Relaxed structures from a DFT study of the reaction SnCl2(g) + H* → SnHCl2* (insertion in a surface bond) at a surface Ge atom next to Si on H-covered Si(001)-2×1

They can include metastable forms, forms that only their symmetry keeps from distorting, and reference structures, such as a clean host or a free molecule. Many lattices were held, and may come from another functional. Learned potentials proposed many of the starting structures, and made any amorphous part.

A slab (2 Cl, 1 Ge, 48 H, 111 Si and 1 Sn atoms), relaxed in r2SCAN+rVV10 with the first 64 atoms held:
163
Lattice="15.3748 0 0 0 15.3748 0 0 0 25" pbc="T T F"
H 1.922 0.789 6
H 5.766 0.789 6
H 9.609 0.789 6
H 13.453 0.789 6
H 1.922 3.055 6
H 5.766 3.055 6
H 9.609 3.055 6
H 13.453 3.055 6
H 1.922 4.633 6
H 5.766 4.633 6
H 9.609 4.633 6
H 13.453 4.633 6
H 1.922 6.899 6
H 5.766 6.899 6
H 9.609 6.899 6
H 13.453 6.899 6
H 1.922 8.476 6
H 5.766 8.476 6
H 9.609 8.476 6
H 13.453 8.476 6
H 1.922 10.742 6
H 5.766 10.742 6
H 9.609 10.742 6
H 13.453 10.742 6
H 1.922 12.32 6
H 5.766 12.32 6
H 9.609 12.32 6
H 13.453 12.32 6
H 1.922 14.586 6
H 5.766 14.586 6
H 9.609 14.586 6
H 13.453 14.586 6
Si 1.922 1.922 6.968
Si 5.766 1.922 6.968
Si 9.609 1.922 6.968
Si 13.453 1.922 6.968
Si 1.922 5.766 6.968
Si 5.766 5.766 6.968
Si 9.609 5.766 6.968
Si 13.453 5.766 6.968
Si 1.922 9.609 6.968
Si 5.766 9.609 6.968
Si 9.609 9.609 6.968
Si 13.453 9.609 6.968
Si 1.922 13.453 6.968
Si 5.766 13.453 6.968
Si 9.609 13.453 6.968
Si 13.453 13.453 6.968
Si 0 1.922 8.327
Si 3.844 1.922 8.327
Si 7.687 1.922 8.327
Si 11.531 1.922 8.327
Si 0 5.766 8.327
Si 3.844 5.766 8.327
Si 7.687 5.766 8.327
Si 11.531 5.766 8.327
Si 0 9.609 8.327
Si 3.844 9.609 8.327
Si 7.687 9.609 8.327
Si 11.531 9.609 8.327
Si 0 13.453 8.327
Si 3.844 13.453 8.327
Si 7.687 13.453 8.327
Si 11.531 13.453 8.327
Si 3.878 0 9.682
Si 7.653 0 9.683
Si 11.564 0 9.679
Si 15.344 0 9.678
Si 3.878 3.844 9.684
Si 7.651 3.845 9.685
Si 11.562 3.843 9.679
Si 15.347 3.842 9.678
Si 3.879 7.687 9.688
Si 7.649 7.687 9.687
Si 11.558 7.687 9.684
Si 15.348 7.687 9.681
Si 3.878 11.531 9.683
Si 7.651 11.53 9.685
Si 11.562 11.532 9.679
Si 15.347 11.533 9.677
Si 1.923 0 10.95
Si 9.61 0 10.949
Si 1.924 3.845 10.954
Si 9.607 3.841 10.954
Si 1.925 7.687 10.961
Si 9.602 7.688 10.962
Si 1.924 11.53 10.954
Si 9.607 11.535 10.954
Si 5.766 0 11.126
Si 13.454 0 11.113
Si 5.764 3.847 11.133
Si 13.455 3.834 11.106
Si 5.766 7.687 11.14
Si 13.453 7.687 11.111
Si 5.764 11.528 11.132
Si 13.456 11.541 11.105
Si 1.922 1.92 12.263
Si 9.611 1.919 12.266
Si 1.929 5.763 12.273
Si 9.604 5.762 12.277
Si 1.929 9.612 12.272
Si 9.605 9.614 12.276
Si 1.922 13.455 12.263
Si 9.611 13.457 12.266
Si 5.763 1.922 12.53
Si 13.457 1.918 12.511
Si 13.463 5.753 12.492
Si 5.747 9.609 12.549
Si 13.463 9.622 12.492
Si 5.763 13.453 12.53
Si 13.457 13.457 12.512
Si 5.747 5.766 12.55
Si 11.43 1.915 13.75
Si 11.447 5.743 13.736
Si 0.099 5.758 13.742
Si 0.099 9.617 13.742
Si 11.447 9.634 13.735
Si 0.107 1.919 13.752
Si 3.727 1.922 13.762
Si 7.801 1.913 13.761
Si 7.785 5.71 13.781
Si 3.718 5.769 13.798
Si 3.718 9.607 13.796
Si 7.785 9.666 13.778
Si 0.107 13.456 13.752
Si 3.727 13.453 13.762
Si 7.801 13.462 13.76
Si 11.43 13.46 13.75
Ge 8.501 7.689 14.912
Si 10.934 7.689 14.938
Si 0.713 0 14.973
Si 3.12 0 14.978
Si 8.414 0 14.981
Si 10.821 0 14.975
Si 0.703 3.841 14.969
Si 3.107 3.833 14.99
Si 8.431 3.81 15.002
Si 10.835 3.834 14.972
Si 0.672 7.688 14.952
Si 3.067 7.689 14.999
Si 0.703 11.534 14.969
Si 3.107 11.541 14.989
Si 10.834 11.542 14.972
Si 8.431 11.566 15
H 0.123 7.688 16.341
H 0.173 0 16.365
H 3.651 0 16.373
H 7.881 0 16.375
H 11.36 0.001 16.367
H 0.156 3.84 16.358
H 3.61 3.795 16.392
H 7.925 3.793 16.402
H 11.379 3.839 16.363
H 3.505 7.693 16.415
H 11.413 7.69 16.351
H 0.157 11.534 16.358
H 11.378 11.536 16.363
H 3.61 11.579 16.391
H 7.924 11.579 16.4
H 8.139 7.694 16.475
Cl 5.707 5.875 17.033
Cl 5.706 9.511 17.059
Sn 6.886 7.687 18.107

A slab (2 Cl, 1 Ge, 48 H, 111 Si and 1 Sn atoms), relaxed in r2SCAN+rVV10 with the first 64 atoms held:
163
Lattice="15.3748 0 0 0 15.3748 0 0 0 25" pbc="T T F"
H 1.922 0.789 6
H 5.766 0.789 6
H 9.609 0.789 6
H 13.453 0.789 6
H 1.922 3.055 6
H 5.766 3.055 6
H 9.609 3.055 6
H 13.453 3.055 6
H 1.922 4.633 6
H 5.766 4.633 6
H 9.609 4.633 6
H 13.453 4.633 6
H 1.922 6.899 6
H 5.766 6.899 6
H 9.609 6.899 6
H 13.453 6.899 6
H 1.922 8.476 6
H 5.766 8.476 6
H 9.609 8.476 6
H 13.453 8.476 6
H 1.922 10.742 6
H 5.766 10.742 6
H 9.609 10.742 6
H 13.453 10.742 6
H 1.922 12.32 6
H 5.766 12.32 6
H 9.609 12.32 6
H 13.453 12.32 6
H 1.922 14.586 6
H 5.766 14.586 6
H 9.609 14.586 6
H 13.453 14.586 6
Si 1.922 1.922 6.968
Si 5.766 1.922 6.968
Si 9.609 1.922 6.968
Si 13.453 1.922 6.968
Si 1.922 5.766 6.968
Si 5.766 5.766 6.968
Si 9.609 5.766 6.968
Si 13.453 5.766 6.968
Si 1.922 9.609 6.968
Si 5.766 9.609 6.968
Si 9.609 9.609 6.968
Si 13.453 9.609 6.968
Si 1.922 13.453 6.968
Si 5.766 13.453 6.968
Si 9.609 13.453 6.968
Si 13.453 13.453 6.968
Si 0 1.922 8.327
Si 3.844 1.922 8.327
Si 7.687 1.922 8.327
Si 11.531 1.922 8.327
Si 0 5.766 8.327
Si 3.844 5.766 8.327
Si 7.687 5.766 8.327
Si 11.531 5.766 8.327
Si 0 9.609 8.327
Si 3.844 9.609 8.327
Si 7.687 9.609 8.327
Si 11.531 9.609 8.327
Si 0 13.453 8.327
Si 3.844 13.453 8.327
Si 7.687 13.453 8.327
Si 11.531 13.453 8.327
Si 3.877 0 9.683
Si 7.654 0 9.683
Si 11.565 0.001 9.682
Si 15.343 0 9.682
Si 3.874 3.842 9.679
Si 7.655 3.844 9.683
Si 11.567 3.842 9.679
Si 15.342 3.843 9.681
Si 3.875 7.688 9.683
Si 7.652 7.688 9.683
Si 11.562 7.688 9.684
Si 15.342 7.688 9.683
Si 3.875 11.532 9.682
Si 7.655 11.53 9.685
Si 11.567 11.532 9.681
Si 15.345 11.531 9.683
Si 9.614 3.84 10.95
Si 1.922 -0.001 10.954
Si 9.61 0.002 10.953
Si 1.921 3.841 10.953
Si 1.922 7.69 10.957
Si 9.605 7.692 10.957
Si 1.923 11.529 10.958
Si 9.613 11.535 10.953
Si 5.765 -0.001 11.124
Si 13.454 0.001 11.121
Si 5.762 3.839 11.118
Si 13.454 3.841 11.12
Si 5.764 7.693 11.125
Si 13.452 7.688 11.123
Si 5.762 11.534 11.123
Si 13.455 11.533 11.121
Si 1.922 1.921 12.268
Si 9.61 1.923 12.27
Si 1.918 5.763 12.264
Si 9.616 5.763 12.261
Si 1.929 9.609 12.277
Si 9.611 9.615 12.272
Si 1.924 13.452 12.269
Si 9.613 13.456 12.268
Si 5.763 1.921 12.525
Si 13.455 1.921 12.523
Si 5.748 5.763 12.512
Si 13.454 5.762 12.518
Si 5.754 9.616 12.53
Si 13.456 9.611 12.522
Si 5.765 13.453 12.528
Si 13.457 13.455 12.521
Si 7.787 5.723 13.728
Si 0.111 1.92 13.761
Si 3.732 1.921 13.763
Si 7.796 1.916 13.762
Si 11.423 1.922 13.762
Si 0.107 5.762 13.758
Si 3.724 5.763 13.76
Si 11.426 5.762 13.761
Si 0.11 9.611 13.762
Si 3.732 9.609 13.787
Si 11.427 9.618 13.765
Si 7.79 9.663 13.753
Si 0.111 13.452 13.76
Si 3.732 13.45 13.765
Si 7.801 13.459 13.761
Si 11.427 13.457 13.758
Ge 8.415 7.685 14.947
Si 0.718 -0.001 14.979
Si 3.125 -0.001 14.981
Si 8.409 0 14.982
Si 10.816 0.001 14.98
Si 0.716 3.843 14.979
Si 3.124 3.843 14.98
Si 8.409 3.833 14.98
Si 10.816 3.843 14.983
Si 0.709 7.684 14.976
Si 3.114 7.678 14.987
Si 10.864 7.688 14.991
Si 0.716 11.532 14.981
Si 3.123 11.536 14.995
Si 10.823 11.541 14.984
Si 8.419 11.555 15
H 0.182 -0.001 16.372
H 3.659 0.001 16.374
H 7.873 0.001 16.374
H 11.352 0.001 16.373
H 0.18 3.844 16.371
H 3.661 3.848 16.373
H 11.345 3.849 16.378
H 7.867 3.859 16.373
H 3.628 7.643 16.385
H 0.17 7.679 16.367
H 11.357 7.68 16.397
H 0.174 11.534 16.371
H 11.366 11.543 16.373
H 3.645 11.553 16.39
H 7.897 11.561 16.394
Sn 7.278 7.673 17.289
Cl 5.827 9.535 17.343
H 6.308 6.376 17.854
Cl 8.825 8.104 18.995

A slab (2 Cl, 1 Ge, 48 H, 111 Si and 1 Sn atoms), relaxed in r2SCAN+rVV10 with the first 64 atoms held:
163
Lattice="15.3748 0 0 0 15.3748 0 0 0 25" pbc="T T F"
H 1.922 0.789 6
H 5.766 0.789 6
H 9.609 0.789 6
H 13.453 0.789 6
H 1.922 3.055 6
H 5.766 3.055 6
H 9.609 3.055 6
H 13.453 3.055 6
H 1.922 4.633 6
H 5.766 4.633 6
H 9.609 4.633 6
H 13.453 4.633 6
H 1.922 6.899 6
H 5.766 6.899 6
H 9.609 6.899 6
H 13.453 6.899 6
H 1.922 8.476 6
H 5.766 8.476 6
H 9.609 8.476 6
H 13.453 8.476 6
H 1.922 10.742 6
H 5.766 10.742 6
H 9.609 10.742 6
H 13.453 10.742 6
H 1.922 12.32 6
H 5.766 12.32 6
H 9.609 12.32 6
H 13.453 12.32 6
H 1.922 14.586 6
H 5.766 14.586 6
H 9.609 14.586 6
H 13.453 14.586 6
Si 1.922 1.922 6.968
Si 5.766 1.922 6.968
Si 9.609 1.922 6.968
Si 13.453 1.922 6.968
Si 1.922 5.766 6.968
Si 5.766 5.766 6.968
Si 9.609 5.766 6.968
Si 13.453 5.766 6.968
Si 1.922 9.609 6.968
Si 5.766 9.609 6.968
Si 9.609 9.609 6.968
Si 13.453 9.609 6.968
Si 1.922 13.453 6.968
Si 5.766 13.453 6.968
Si 9.609 13.453 6.968
Si 13.453 13.453 6.968
Si 0 1.922 8.327
Si 3.844 1.922 8.327
Si 7.687 1.922 8.327
Si 11.531 1.922 8.327
Si 0 5.766 8.327
Si 3.844 5.766 8.327
Si 7.687 5.766 8.327
Si 11.531 5.766 8.327
Si 0 9.609 8.327
Si 3.844 9.609 8.327
Si 7.687 9.609 8.327
Si 11.531 9.609 8.327
Si 0 13.453 8.327
Si 3.844 13.453 8.327
Si 7.687 13.453 8.327
Si 11.531 13.453 8.327
Si 3.876 0 9.682
Si 7.655 0 9.682
Si 11.565 0 9.681
Si 15.342 0 9.682
Si 3.875 3.843 9.68
Si 7.656 3.844 9.682
Si 11.565 3.844 9.682
Si 15.342 3.844 9.682
Si 3.876 7.687 9.683
Si 7.656 7.687 9.684
Si 11.562 7.687 9.686
Si 15.339 7.687 9.683
Si 3.875 11.532 9.68
Si 7.656 11.53 9.682
Si 11.566 11.531 9.681
Si 15.343 11.531 9.681
Si 1.922 -0.001 10.954
Si 9.611 -0.001 10.951
Si 1.922 3.843 10.954
Si 9.611 3.841 10.953
Si 1.92 7.687 10.953
Si 9.607 7.687 10.963
Si 1.922 11.532 10.953
Si 9.612 11.532 10.953
Si 5.765 0 11.121
Si 13.453 0 11.122
Si 5.764 3.838 11.118
Si 13.454 3.842 11.122
Si 5.768 7.686 11.124
Si 13.451 7.686 11.128
Si 5.764 11.535 11.118
Si 13.455 11.533 11.121
Si 1.921 1.921 12.267
Si 9.611 1.919 12.265
Si 1.918 5.765 12.267
Si 9.616 5.76 12.274
Si 1.918 9.609 12.266
Si 9.616 9.613 12.274
Si 1.921 13.453 12.268
Si 9.612 13.454 12.265
Si 5.765 1.92 12.522
Si 13.451 1.921 12.523
Si 5.757 5.759 12.518
Si 13.451 5.76 12.526
Si 5.756 9.615 12.518
Si 13.451 9.613 12.524
Si 5.765 13.454 12.523
Si 13.452 13.453 12.523
Si 7.787 9.664 13.749
Si 0.109 1.92 13.759
Si 3.733 1.921 13.759
Si 7.799 1.916 13.755
Si 11.419 1.923 13.76
Si 7.787 5.71 13.751
Si 0.109 5.763 13.763
Si 3.73 5.763 13.76
Si 11.425 5.754 13.774
Si 0.108 9.609 13.761
Si 3.729 9.611 13.76
Si 11.425 9.619 13.774
Si 0.109 13.452 13.76
Si 3.734 13.453 13.76
Si 7.799 13.457 13.755
Si 11.42 13.45 13.76
Ge 8.439 7.688 14.926
Si 0.717 -0.001 14.978
Si 3.125 0 14.978
Si 8.407 -0.001 14.975
Si 10.815 -0.001 14.975
Si 0.717 3.841 14.98
Si 3.124 3.842 14.979
Si 8.407 3.816 14.999
Si 10.816 3.833 15
Si 0.716 7.687 14.979
Si 3.125 7.687 14.976
Si 10.889 7.687 15.004
Si 0.716 11.531 14.979
Si 3.123 11.532 14.979
Si 10.817 11.54 15
Si 8.408 11.557 14.999
H 0.183 -0.001 16.371
H 3.66 0 16.371
H 11.349 0.001 16.369
H 0.183 3.841 16.373
H 3.662 3.845 16.371
H 7.839 3.809 16.376
H 11.367 3.813 16.384
H 0.185 7.686 16.373
H 3.663 7.687 16.369
H 7.766 7.691 16.38
H 11.422 7.687 16.388
H 0.182 11.531 16.372
H 3.66 11.529 16.372
H 7.837 11.561 16.375
H 11.369 11.558 16.383
H 7.868 15.373 16.366
Cl 9.663 5.873 18.164
Cl 9.675 9.502 18.168
Sn 8.113 7.692 18.46

A slab (2 Cl, 1 Ge, 48 H, 111 Si and 1 Sn atoms), relaxed in r2SCAN+rVV10 with the first 64 atoms held:
163
Lattice="15.3748 0 0 0 15.3748 0 0 0 25" pbc="T T F"
H 1.922 0.789 6
H 5.766 0.789 6
H 9.609 0.789 6
H 13.453 0.789 6
H 1.922 3.055 6
H 5.766 3.055 6
H 9.609 3.055 6
H 13.453 3.055 6
H 1.922 4.633 6
H 5.766 4.633 6
H 9.609 4.633 6
H 13.453 4.633 6
H 1.922 6.899 6
H 5.766 6.899 6
H 9.609 6.899 6
H 13.453 6.899 6
H 1.922 8.476 6
H 5.766 8.476 6
H 9.609 8.476 6
H 13.453 8.476 6
H 1.922 10.742 6
H 5.766 10.742 6
H 9.609 10.742 6
H 13.453 10.742 6
H 1.922 12.32 6
H 5.766 12.32 6
H 9.609 12.32 6
H 13.453 12.32 6
H 1.922 14.586 6
H 5.766 14.586 6
H 9.609 14.586 6
H 13.453 14.586 6
Si 1.922 1.922 6.968
Si 5.766 1.922 6.968
Si 9.609 1.922 6.968
Si 13.453 1.922 6.968
Si 1.922 5.766 6.968
Si 5.766 5.766 6.968
Si 9.609 5.766 6.968
Si 13.453 5.766 6.968
Si 1.922 9.609 6.968
Si 5.766 9.609 6.968
Si 9.609 9.609 6.968
Si 13.453 9.609 6.968
Si 1.922 13.453 6.968
Si 5.766 13.453 6.968
Si 9.609 13.453 6.968
Si 13.453 13.453 6.968
Si 0 1.922 8.327
Si 3.844 1.922 8.327
Si 7.687 1.922 8.327
Si 11.531 1.922 8.327
Si 0 5.766 8.327
Si 3.844 5.766 8.327
Si 7.687 5.766 8.327
Si 11.531 5.766 8.327
Si 0 9.609 8.327
Si 3.844 9.609 8.327
Si 7.687 9.609 8.327
Si 11.531 9.609 8.327
Si 0 13.453 8.327
Si 3.844 13.453 8.327
Si 7.687 13.453 8.327
Si 11.531 13.453 8.327
Si 3.878 0 9.682
Si 7.653 0 9.683
Si 11.564 0 9.678
Si 15.344 0 9.678
Si 3.878 3.844 9.683
Si 7.65 3.845 9.686
Si 11.561 3.843 9.679
Si 15.348 3.842 9.677
Si 3.879 7.687 9.689
Si 7.649 7.687 9.689
Si 11.558 7.687 9.684
Si 15.347 7.687 9.681
Si 3.878 11.531 9.684
Si 7.651 11.529 9.686
Si 11.562 11.532 9.679
Si 15.348 11.533 9.677
Si 1.923 0 10.95
Si 9.61 0 10.949
Si 1.924 3.845 10.954
Si 9.607 3.844 10.954
Si 1.925 7.687 10.961
Si 9.602 7.688 10.964
Si 1.925 11.529 10.954
Si 9.608 11.532 10.955
Si 5.766 0 11.127
Si 13.455 0 11.112
Si 5.763 3.848 11.133
Si 13.456 3.834 11.104
Si 5.766 7.687 11.142
Si 13.453 7.687 11.111
Si 5.763 11.527 11.133
Si 13.456 11.541 11.105
Si 1.922 1.921 12.262
Si 9.611 1.92 12.264
Si 1.93 5.763 12.273
Si 9.604 5.763 12.279
Si 1.93 9.611 12.274
Si 9.604 9.613 12.28
Si 1.923 13.454 12.263
Si 9.612 13.456 12.264
Si 5.762 1.922 12.529
Si 13.457 1.918 12.511
Si 13.463 5.752 12.492
Si 13.463 9.622 12.492
Si 5.763 13.452 12.531
Si 13.458 13.457 12.51
Si 5.747 5.766 12.552
Si 5.748 9.609 12.551
Si 11.43 1.917 13.748
Si 11.448 5.743 13.736
Si 0.1 5.757 13.742
Si 0.1 9.617 13.742
Si 11.449 9.632 13.737
Si 11.432 13.459 13.748
Si 0.108 1.919 13.751
Si 3.727 1.923 13.762
Si 7.802 1.914 13.758
Si 7.786 5.712 13.783
Si 3.718 5.768 13.8
Si 3.719 9.605 13.8
Si 7.785 9.664 13.785
Si 0.108 13.456 13.75
Si 3.727 13.451 13.763
Si 7.803 13.461 13.759
Ge 8.505 7.687 14.919
Si 10.939 7.687 14.941
Si 0.713 0 14.972
Si 3.12 0 14.977
Si 8.415 0 14.978
Si 10.822 0.001 14.972
Si 0.703 3.84 14.969
Si 3.108 3.832 14.993
Si 8.43 3.81 15
Si 10.833 3.835 14.972
Si 0.671 7.687 14.952
Si 3.067 7.687 15.004
Si 0.703 11.534 14.969
Si 3.107 11.541 14.992
Si 10.836 11.542 14.971
Si 8.432 11.566 15.002
H 0.12 7.685 16.34
H 0.173 0 16.363
H 3.651 0.001 16.372
H 7.883 0 16.372
H 11.362 0.001 16.364
H 0.153 3.839 16.357
H 3.614 3.796 16.393
H 7.918 3.791 16.398
H 11.378 3.839 16.362
H 3.498 7.687 16.422
H 11.424 7.686 16.352
H 0.155 11.536 16.357
H 11.382 11.54 16.361
H 3.611 11.577 16.393
H 7.927 11.585 16.402
H 8.148 7.682 16.484
Cl 5.701 5.861 17.036
Cl 5.708 9.517 16.996
Sn 6.861 7.697 18.088
